Relaxed surfaces of Zr4BiTe3 (P-6m2)

Miller indices refer to the conventional cell with roughly a = 7.6 Å, c = 3.9 Å. A slab's termination, or an adsorbate's site, needn't be the most stable one. Unless it was free, the lattice is the bulk crystal's, which may come from another functional.

A (20-21) slab (5 Bi, 15 Te and 20 Zr atoms), relaxed in r2SCAN+rVV10 with the first 8 atoms held:
40
Lattice="7.6272 0 0 3.8136 10.2018 0 0 0 25.5019" pbc="T T F"
Zr 3.814 1.648 12.548
Zr 7.627 1.66 12.534
Zr 5.736 6.743 12.554
Zr 9.518 6.743 12.554
Te 1.906 3.843 12.967
Te 5.721 3.843 12.967
Bi 3.814 8.943 12.967
Te 7.627 8.942 12.968
Bi 3.814 2.808 7.5
Te 7.627 2.756 7.638
Te 5.74 7.878 7.627
Te 9.515 7.878 7.627
Zr 1.898 0.541 7.828
Zr 5.73 0.541 7.828
Zr 7.627 5.622 7.812
Zr 3.814 5.676 7.772
Zr 1.866 3.718 9.854
Zr 5.761 3.718 9.854
Zr 3.814 8.848 9.85
Zr 7.627 8.842 9.886
Te 1.91 0.847 10.546
Te 5.717 0.847 10.546
Bi 3.814 5.925 10.53
Te 7.627 5.95 10.536
Zr 3.814 4.587 15.114
Zr 7.627 4.597 15.131
Zr 5.742 9.677 15.114
Zr 9.512 9.677 15.114
Te 3.814 1.686 15.467
Bi 7.627 1.673 15.465
Te 5.732 6.796 15.454
Te 9.522 6.796 15.454
Zr 1.917 2.703 17.395
Zr 5.71 2.703 17.395
Zr 7.627 7.719 17.429
Zr 3.814 7.781 17.368
Te 3.814 4.752 18.09
Te 5.73 9.808 18.107
Te 9.524 9.808 18.107
Bi 7.627 4.778 18.251

A (11-20) slab (3 Bi, 9 Te and 12 Zr atoms), relaxed in r2SCAN+rVV10 with the first 8 atoms held:
24
Lattice="3.8873 0 0 0 13.2107 0 0 0 24.5496" pbc="T T F"
Zr 0 3.312 11.314
Te 1.944 5.504 11.328
Zr 0 9.917 11.345
Te 1.944 12.109 11.33
Bi 1.944 2.202 13.236
Zr 0 6.605 13.236
Te 1.944 8.808 13.236
Zr 0 13.193 13.236
Te 1.944 5.65 7.181
Te 1.944 12.428 7.193
Zr 0 10.476 8.048
Zr 0 3.727 8.083
Bi 1.944 8.733 9.321
Te 1.944 2.147 9.449
Zr 0 6.47 9.405
Zr 0 13.156 9.438
Te 1.944 12.023 15.144
Zr 0 3.275 15.171
Te 1.944 5.498 15.176
Zr 0 9.802 15.166
Zr 0 0.513 16.413
Zr 0 7.128 16.567
Te 1.944 2.422 17.375
Bi 1.944 9.11 17.501

A (30-31) slab (6 Bi, 18 Te and 24 Zr atoms), relaxed in r2SCAN+rVV10 with the first 16 atoms held:
48
Lattice="7.6272 0 0 3.8136 13.4028 0 0 0 25.5605" pbc="T T F"
Zr 3.814 3.51 11.347
Zr 7.627 3.518 11.332
Te 1.906 5.744 11.347
Te 5.721 5.744 11.347
Te 3.814 0.733 12.306
Bi 7.627 0.733 12.305
Zr 5.736 11.898 12.313
Zr 9.518 11.898 12.313
Zr 7.627 6.901 13.247
Zr 3.814 6.892 13.263
Te 5.721 9.126 13.263
Te 9.533 9.126 13.263
Zr 1.922 1.877 14.229
Zr 5.705 1.877 14.229
Te 3.814 4.115 14.222
Bi 7.627 4.116 14.221
Te 5.727 12.256 7.401
Te 9.527 12.256 7.401
Zr 3.814 10.09 7.829
Zr 7.627 10.086 7.876
Bi 3.814 7.188 8.068
Te 7.627 7.242 8.18
Zr 1.817 5.058 8.698
Zr 5.811 5.058 8.698
Te 1.913 2.283 9.289
Te 5.714 2.283 9.289
Zr 3.814 13.4 9.426
Zr 7.627 13.377 9.468
Zr 5.762 8.446 10.248
Zr 9.492 8.446 10.248
Bi 3.814 10.681 10.527
Te 7.627 10.7 10.537
Te 5.748 12.552 15.117
Te 9.506 12.552 15.117
Zr 3.814 10.363 15.238
Zr 7.627 10.318 15.315
Zr 1.991 5.312 15.972
Zr 5.636 5.312 15.972
Te 3.814 7.497 16.234
Bi 7.627 7.403 16.367
Zr 7.627 0.519 16.741
Zr 3.814 0.421 16.87
Te 1.936 2.581 17.194
Te 5.691 2.581 17.194
Zr 5.665 9.227 17.611
Zr 9.59 9.227 17.611
Te 3.814 11.319 18.12
Bi 7.627 11.278 18.369

A (21-30) slab (5 Bi, 15 Te and 20 Zr atoms), relaxed in r2SCAN+rVV10 with the first 16 atoms held:
40
Lattice="3.8873 0 0 0 20.1797 0 0 0 26.6653" pbc="T T F"
Te 1.944 6.486 11.247
Te 1.944 16.577 11.246
Zr 0 4.336 11.676
Zr 0 14.414 11.662
Te 1.944 -0.001 12.493
Bi 1.944 10.09 12.494
Zr 0 7.91 12.914
Zr 0 18.024 12.893
Te 1.944 3.605 13.742
Te 1.944 13.693 13.744
Zr 0 1.441 14.159
Zr 0 11.543 14.172
Te 1.944 7.206 14.99
Bi 1.944 17.297 14.991
Zr 0 5.051 15.39
Zr 0 15.117 15.41
Bi 1.944 16.089 7.047
Te 1.944 6.071 7.205
Zr 0 14.349 8.337
Zr 0 4.363 8.446
Te 1.944 9.49 8.533
Te 1.944 19.467 8.591
Zr 0 7.354 9.233
Zr 0 17.301 9.189
Bi 1.944 2.768 9.919
Te 1.944 12.928 9.984
Zr 0 0.553 10.421
Zr 0 10.698 10.392
Te 1.944 10.689 16.137
Te 1.944 0.666 16.193
Zr 0 8.603 16.673
Zr 0 18.759 16.689
Zr 0 2.465 17.201
Zr 0 12.324 17.323
Te 1.944 14.418 17.61
Bi 1.944 4.515 17.811
Zr 0 16.378 18.44
Zr 0 6.466 18.731
Te 1.944 18.424 19.039
Te 1.944 8.575 19.069

A (31-40) slab (6 Bi, 18 Te and 24 Zr atoms), relaxed in r2SCAN+rVV10 with the first 20 atoms held:
48
Lattice="3.8873 0 0 0 27.5003 0 0 0 25.6925" pbc="T T F"
Zr 0 8.444 10.864
Zr 0 22.212 10.86
Te 1.944 0.528 11.164
Te 1.944 14.279 11.166
Zr 0 12.177 11.788
Zr 0 25.918 11.758
Te 1.944 4.232 12.081
Bi 1.944 17.981 12.081
Zr 0 2.115 12.692
Zr 0 15.848 12.696
Te 1.944 7.932 12.996
Te 1.944 21.683 12.998
Zr 0 5.822 13.59
Zr 0 19.581 13.62
Te 1.944 11.636 13.913
Bi 1.944 25.385 13.913
Zr 0 9.519 14.524
Zr 0 23.252 14.528
Te 1.944 1.586 14.83
Te 1.944 15.336 14.828
Te 1.944 27.182 7.138
Te 1.944 13.637 7.176
Bi 1.944 3.27 8.23
Te 1.944 17.138 8.276
Zr 0 25.621 8.532
Zr 0 12.043 8.556
Zr 0 1.158 9.079
Zr 0 15.069 9.105
Te 1.944 6.915 9.229
Te 1.944 20.741 9.179
Zr 0 4.768 9.98
Zr 0 18.612 9.96
Bi 1.944 10.547 10.128
Te 1.944 24.32 10.227
Zr 0 13.269 15.362
Zr 0 27.018 15.441
Zr 0 3.448 15.659
Te 1.944 18.669 15.905
Bi 1.944 5.539 16.05
Zr 0 16.441 16.531
Zr 0 20.662 16.553
Zr 0 7.577 16.772
Te 1.944 22.755 16.814
Te 1.944 9.641 17.027
Zr 0 24.816 17.389
Zr 0 11.672 17.743
Te 1.944 26.899 17.835
Bi 1.944 14.025 17.914

A (21-30) slab (5 Bi, 15 Te and 20 Zr atoms), relaxed in r2SCAN+rVV10 with the first 16 atoms held:
40
Lattice="3.8873 0 0 0 20.1797 0 0 0 26.6544" pbc="T T F"
Te 1.944 -0.001 11.244
Bi 1.944 10.09 11.245
Zr 0 18.024 11.644
Zr 0 7.91 11.665
Te 1.944 3.605 12.493
Te 1.944 13.693 12.495
Zr 0 1.441 12.91
Zr 0 11.543 12.923
Te 1.944 7.206 13.741
Bi 1.944 17.297 13.742
Zr 0 5.051 14.141
Zr 0 15.117 14.161
Te 1.944 0.72 14.991
Te 1.944 10.812 14.99
Zr 0 8.648 15.406
Zr 0 18.75 15.42
Te 1.944 9.591 7.185
Te 1.944 19.598 7.181
Bi 1.944 2.938 8.472
Zr 0 7.937 8.509
Te 1.944 13.099 8.519
Zr 0 17.924 8.453
Zr 0 0.761 9.195
Zr 0 10.934 9.171
Te 1.944 6.387 10.008
Te 1.944 16.486 10.031
Zr 0 4.153 10.384
Zr 0 14.275 10.402
Te 1.944 14.367 16.091
Bi 1.944 4.268 16.364
Zr 0 12.292 16.545
Zr 0 2.016 16.719
Zr 0 6.243 17.26
Te 1.944 17.667 17.589
Te 1.944 8.355 17.794
Zr 0 15.352 17.899
Zr 0 19.635 18.463
Zr 0 10.403 18.708
Te 1.944 1.516 19.008
Bi 1.944 12.753 19.085

A (10-10) slab (2 Bi, 6 Te and 8 Zr atoms), relaxed in r2SCAN+rVV10 with the first 8 atoms held:
16
Lattice="3.8873 0 0 0 7.6272 0 0 0 26.0185" pbc="T T F"
Bi 1.944 0 10.803
Te 1.944 3.814 10.805
Zr 0 1.922 11.913
Zr 0 5.705 11.913
Te 1.944 1.908 14.105
Te 1.944 5.719 14.105
Zr 0 0 15.207
Zr 0 3.814 15.189
Te 1.944 1.917 7.408
Te 1.944 5.71 7.408
Zr 0 0 8.599
Zr 0 3.814 8.638
Te 1.944 0 17.297
Bi 1.944 3.814 17.591
Zr 0 1.737 18.265
Zr 0 5.89 18.265

A (30-31) slab (6 Bi, 18 Te and 24 Zr atoms), relaxed in r2SCAN+rVV10 with the first 16 atoms held:
48
Lattice="7.6272 0 0 3.8136 13.4028 0 0 0 25.537" pbc="T T F"
Zr 1.891 5.133 11.339
Zr 5.736 5.133 11.339
Bi 3.814 7.371 11.332
Te 7.627 7.37 11.333
Zr 3.814 0.127 12.29
Zr 7.627 0.136 12.274
Te 1.906 2.361 12.289
Te 5.721 2.361 12.289
Bi 3.814 10.754 13.247
Te 7.627 10.753 13.249
Zr 5.736 8.515 13.255
Zr 9.518 8.515 13.255
Zr 3.814 3.51 14.205
Zr 7.627 3.518 14.19
Te 1.906 5.744 14.205
Te 5.721 5.744 14.205
Bi 3.814 0.507 7.285
Te 7.627 0.445 7.444
Zr 5.738 11.733 7.854
Zr 9.516 11.733 7.854
Te 5.74 8.853 8.175
Te 9.515 8.853 8.175
Zr 3.814 6.702 8.65
Zr 7.627 6.664 8.699
Bi 3.814 3.92 9.141
Te 7.627 3.889 9.314
Zr 1.923 1.594 9.437
Zr 5.704 1.594 9.437
Zr 3.814 10.1 10.232
Zr 7.627 10.095 10.274
Te 5.724 12.323 10.522
Te 9.53 12.323 10.522
Bi 7.627 0.719 15.117
Te 3.814 0.802 15.115
Zr 5.814 11.948 15.26
Zr 9.441 11.948 15.26
Zr 3.814 6.946 15.928
Zr 7.627 6.87 15.982
Te 5.755 9.043 16.243
Te 9.499 9.043 16.243
Zr 1.897 2.111 16.803
Zr 5.73 2.111 16.803
Te 3.814 4.211 17.139
Bi 7.627 4.276 17.339
Zr 3.814 10.903 17.368
Zr 7.627 10.824 17.631
Te 5.75 12.886 18.195
Te 9.505 12.886 18.195

A (31-40) slab (6 Bi, 18 Te and 24 Zr atoms), relaxed in r2SCAN+rVV10 with the first 20 atoms held:
48
Lattice="3.8873 0 0 0 27.5003 0 0 0 25.6995" pbc="T T F"
Zr 0 18.514 10.842
Zr 0 4.773 10.871
Bi 1.944 10.577 11.164
Te 1.944 24.328 11.164
Zr 0 8.444 11.78
Zr 0 22.212 11.775
Te 1.944 0.528 12.079
Te 1.944 14.279 12.082
Zr 0 12.177 12.703
Zr 0 25.918 12.674
Te 1.944 4.232 12.996
Bi 1.944 17.981 12.996
Zr 0 2.115 13.607
Zr 0 15.848 13.612
Te 1.944 7.932 13.911
Te 1.944 21.683 13.914
Zr 0 5.822 14.506
Zr 0 19.581 14.535
Te 1.944 11.636 14.828
Bi 1.944 25.385 14.828
Bi 1.944 23.569 7.035
Te 1.944 9.841 7.158
Te 1.944 13.422 8.286
Te 1.944 27.065 8.324
Zr 0 21.941 8.459
Zr 0 8.304 8.614
Zr 0 11.324 9.043
Zr 0 24.962 9.067
Bi 1.944 3.255 9.164
Te 1.944 17.002 9.198
Zr 0 1.098 9.977
Zr 0 14.879 9.994
Te 1.944 6.875 10.221
Te 1.944 20.633 10.191
Zr 0 9.543 15.413
Zr 0 23.222 15.421
Te 1.944 1.479 15.752
Te 1.944 15.146 15.805
Zr 0 13.082 16.246
Zr 0 26.986 16.227
Zr 0 3.392 16.526
Zr 0 17.142 16.49
Te 1.944 19.224 16.85
Bi 1.944 5.502 16.97
Zr 0 7.577 17.635
Zr 0 21.23 17.593
Te 1.944 9.73 17.818
Te 1.944 23.341 17.864

A (10-11) slab (4 Bi, 12 Te and 16 Zr atoms), relaxed in r2SCAN+rVV10 with the first 12 atoms held:
32
Lattice="7.6272 0 0 3.8136 7.6644 0 0 0 27.8377" pbc="T T F"
Bi 3.814 1.06 11.962
Te 7.627 1.059 11.963
Zr 7.627 3.943 12.521
Zr 3.814 3.959 12.512
Te 5.719 5.878 13.637
Te 9.535 5.878 13.637
Zr 1.891 1.089 14.2
Zr 5.736 1.089 14.2
Bi 3.814 3.032 15.313
Te 7.627 3.031 15.313
Zr 3.814 5.93 15.862
Zr 7.627 5.915 15.871
Zr 5.995 4.451 7.747
Zr 9.26 4.451 7.747
Bi 7.627 6.894 8.331
Te 3.814 6.74 8.422
Zr 7.627 2.097 9.106
Zr 3.814 2.075 9.161
Te 5.729 3.928 10.411
Te 9.525 3.928 10.411
Zr 5.692 6.801 10.738
Zr 9.563 6.801 10.738
Te 1.905 0.191 16.886
Te 5.722 0.191 16.886
Zr 1.926 3.035 17.645
Zr 5.701 3.035 17.645
Te 7.627 4.971 18.675
Bi 3.814 5.018 18.833
Zr 3.814 0.268 19.041
Zr 7.627 0.268 19.047
Te 1.918 1.828 20.416
Te 5.71 1.828 20.416

A (21-31) slab (5 Bi, 15 Te and 20 Zr atoms), relaxed in r2SCAN+rVV10 with the first 14 atoms held:
40
Lattice="8.5607 0 0 0.1327 10.8905 0 0 0 25.5148" pbc="T T F"
Bi 6.046 1.418 11.351
Te 6.113 6.863 11.35
Zr 3.45 0.062 11.713
Zr 3.53 5.507 11.701
Te 2.648 2.794 12.403
Te 2.713 8.241 12.401
Zr 0.133 6.895 12.737
Zr 0.08 1.428 12.755
Bi 7.811 4.172 13.452
Te 7.878 9.617 13.451
Zr 5.215 2.816 13.813
Zr 5.296 8.261 13.802
Te 4.346 0.104 14.502
Te 4.413 5.548 14.503
Te 7.848 2.855 7.971
Zr 7.936 10.827 7.961
Te 7.817 7.964 8.065
Zr 5.328 1.405 8.659
Zr 5.147 6.852 8.802
Bi 4.25 9.661 8.839
Te 4.248 4.138 9.028
Zr 1.672 2.72 9.738
Zr 1.762 8.175 9.699
Te 0.856 0.019 10.33
Te 0.922 5.496 10.276
Zr 6.872 4.14 10.591
Zr 6.935 9.539 10.576
Zr 1.931 4.178 14.878
Zr 1.908 9.686 14.863
Te 0.918 1.509 15.546
Bi 0.961 6.904 15.572
Zr 6.987 0.19 15.772
Zr 6.883 5.699 15.792
Zr 3.514 1.77 16.743
Te 6.163 2.847 16.701
Zr 3.589 7.051 16.8
Te 6.116 8.355 16.75
Zr 0.319 9.028 17.405
Te 2.732 4.357 17.759
Bi 2.988 9.922 17.918
